La4P2Se3 (P-6m2)

This crystal was built from La4P2S3 (P-6m2; itself a randomly generated crystal) by replacing S by Se.

VASP relaxed the cell in PBE, with PBE PAW potentials (P, Se, La), a 520 eV cutoff, Gaussian smearing of 0.02 eV. A copy was also relaxed with the machine-learned potential MACE-MPA-0.

Computing times, on virtual CPUs of a shared server
Method | k-points | One run
PBE (VASP) | 4×4×7 | 5.6 min on 1 CPU
MACE-MPA-0 | n/a | under 1 s on 1 CPU
One run is the wall time to compute the 9-atom cell from scratch, at fixed geometry with those k-points, plus any analysis of its bands, orbitals and charges, which differs between methods.

A machine-learned potential finds that this structure, once disturbed, distorts and gains at least 339 meV per atom. The formation energy's elemental references include orthorhombic P.

The crystal is hexagonal (P-6m2). Its primitive cell in fractional coordinates:
a, b, c = 8.925, 8.925, 4.127 Å; α, β, γ = 90°, 90°, 120°
P 0 0 0
P 0.6667 0.3333 0
Se 0.2003 0.4006 0.5
Se 0.5994 0.7997 0.5
Se 0.2003 0.7997 0.5
La 0.8365 0.1635 0.5
La 0.3333 0.6667 0
La 0.8365 0.673 0.5
La 0.327 0.1635 0.5

Property | PBE | MACE-MPA-0
Formation energy (eV/atom) | −1.461 | −1.439
Volume per atom (Å³) | 31.63 | 31.90

It has no band gap in PBE.

At 0 K, MACE-MPA-0 finds it unstable, with imaginary vibration at the zone centre (down to 71i cm⁻¹).